Relaxed crystal structures

SrPbSeS (R3m), relaxed in r2SCAN+rVV10:
{"group": "R3m", "cell": {"a": 4.307, "c": 21.175}, "sites": [["Pb", "3a", 0, 0, 0], ["Sr", "3a", 0, 0, 0.4939], ["S", "3a", 0, 0, 0.7495], ["Se", "3a", 0, 0, 0.2485]]}

Sr2SnSe3 (P-3m1), relaxed in r2SCAN+rVV10:
{"group": "P-3m1", "cell": {"a": 4.368, "c": 10.717}, "sites": [["Sr", "2d", "1/3", "2/3", 0.3305], ["Sn", "1a", 0, 0, 0], ["Se", "1b", 0, 0, 0.5], ["Se", "2d", "1/3", "2/3", 0.8383]]}

Sr2PbSe3 (Immm), relaxed in r2SCAN+rVV10:
{"group": "Immm", "cell": {"a": 4.394, "b": 6.203, "c": 13.207}, "sites": [["Sr", "4i", 0, 0, 0.3344], ["Pb", "2a", 0, 0, 0], ["Se", "2d", 0.5, 0, 0.5], ["Se", "4j", 0.5, 0, 0.1668]]}

Sr2PbSe2S (Imm2), relaxed in r2SCAN+rVV10:
{"group": "Imm2", "cell": {"a": 4.328, "b": 13.074, "c": 6.168}, "sites": [["Pb", "2a", 0, 0, 0.01], ["Sr", "4d", 0, 0.3402, -0.0051], ["S", "2a", 0, 0, 0.4768], ["Se", "4d", 0, 0.3317, 0.4958]]}

BaSr2PbSe4 (Pmmm), relaxed in r2SCAN+rVV10:
{"group": "Pmmm", "cell": {"a": 4.462, "b": 6.324, "c": 8.94}, "sites": [["Ba", "1a", 0, 0, 0], ["Sr", "2t", 0.5, 0.5, 0.2551], ["Pb", "1c", 0, 0, 0.5], ["Se", "1e", 0, 0.5, 0], ["Se", "1g", 0, 0.5, 0.5], ["Se", "2s", 0.5, 0, 0.2608]]}

Sr6Pb2SnSe9 (Cm), relaxed in r2SCAN+rVV10:
{"group": "Cm", "cell": {"a": 7.59, "b": 13.185, "c": 10.737, "beta": 89.94}, "sites": [["Sn", "2a", 0.9927, 0, 0.0037], ["Pb", "2a", 0.3278, 0, 0.3354], ["Pb", "2a", 0.6615, 0, 0.6707], ["Se", "2a", 0.6773, 0, 0.1616], ["Se", "2a", 0.005, 0, 0.4978], ["Se", "2a", 0.336, 0, 0.8325], ["Sr", "4b", -0.0013, 0.3344, 0.0005], ["Sr", "4b", 0.3323, 0.334, 0.3338], ["Sr", "4b", 0.6664, 0.3343, 0.6681], ["Se", "4b", 0.6635, 0.3346, 0.1661], ["Se", "4b", -0.001, 0.3329, 0.5009], ["Se", "4b", 0.3337, 0.3347, 0.8361]]}

SrSnSe2 (Pmn21), relaxed in r2SCAN+rVV10:
{"group": "Pmn2_1", "cell": {"a": 4.349, "b": 8.709, "c": 6.162}, "sites": [["Sn", "2a", 0, 0.1286, 0.02], ["Se", "2a", 0, 0.117, 0.4762], ["Sr", "2a", 0, 0.6316, 0.0158], ["Se", "2a", 0, 0.6252, 0.5181]]}

Sr6PbSn2Se9 (Cm), relaxed in r2SCAN+rVV10:
{"group": "Cm", "cell": {"a": 7.595, "b": 13.159, "c": 10.731, "beta": 90.11}, "sites": [["Pb", "2a", 0.9907, 0, 0.0047], ["Sn", "2a", 0.3222, 0, 0.3398], ["Sn", "2a", 0.6528, 0, 0.6715], ["Se", "2a", 0.6773, 0, 0.1615], ["Se", "2a", 0.0179, 0, 0.4912], ["Se", "2a", 0.3509, 0, 0.8243], ["Sr", "4b", -0.0009, 0.3336, 0.0014], ["Sr", "4b", 0.3318, 0.3342, 0.3345], ["Sr", "4b", 0.6639, 0.3337, 0.6669], ["Se", "4b", 0.6661, 0.3341, 0.1695], ["Se", "4b", -0.0032, 0.336, 0.5017], ["Se", "4b", 0.3292, 0.3339, 0.8331]]}

Sr2SnSe3 (Imm2), relaxed in r2SCAN+rVV10:
{"group": "Imm2", "cell": {"a": 4.346, "b": 18.568, "c": 4.402}, "sites": [["Sn", "2a", 0, 0, 0.035], ["Se", "2b", 0, 0.5, 0.958], ["Se", "4d", 0, 0.1655, 0.0214], ["Sr", "4d", 0, 0.335, 0.02]]}

Sr2SnSe3 (Pnma), relaxed in r2SCAN+rVV10:
{"group": "Pnma", "cell": {"a": 37.104, "b": 4.351, "c": 4.409}, "sites": [["Sn", "4c", 0.041, 0.25, 0.2233], ["Se", "4c", 0.9595, 0.25, 0.1943], ["Se", "4c", 0.1235, 0.25, 0.2312], ["Sr", "4c", 0.8768, 0.25, 0.2671], ["Sr", "4c", 0.208, 0.25, 0.2304], ["Se", "4c", 0.7922, 0.25, 0.2695]]}
